Relaxed point defects in ZrAsP (Pnma)

Each is one defect in a periodic cell, named by the atoms that it adds and removes. Nearby atoms may have rearranged, and its site needn't be the most stable one. Unless it was free, the lattice is the bulk crystal's, which may come from another functional.

One interstitial H atom (As8HP8Zr8), relaxed in r2SCAN with the lattice free:
25
Lattice="0 7.3005 0 6.6989 -10.9507 0.0107 -0.0144 10.9507 -8.8877" pbc="T T T"
P 0.642 11.855 -8.585
P 0.654 15.505 -8.578
As 2.709 6.38 -7.649
As 2.709 10.03 -7.649
Zr 4.848 4.555 -7.453
Zr 4.82 8.205 -7.462
Zr 1.479 8.205 -5.924
Zr 1.476 11.855 -5.938
As 6.061 -0.919 -5.744
As 6.061 2.727 -5.744
P 3.99 0.904 -4.809
P 3.992 4.555 -4.812
P 2.604 2.739 -4.147
P 2.604 6.37 -4.147
As 0.543 4.555 -3.221
As 0.535 8.205 -3.208
Zr 5.124 -4.536 -3.028
Zr 5.124 -0.956 -3.028
H 5.116 0.904 -2.154
Zr 1.755 -0.942 -1.492
Zr 1.755 2.751 -1.492
As 3.882 -2.746 -1.296
As 3.773 0.904 -1.145
P 5.973 -8.244 -0.346
P 5.973 -4.548 -0.346
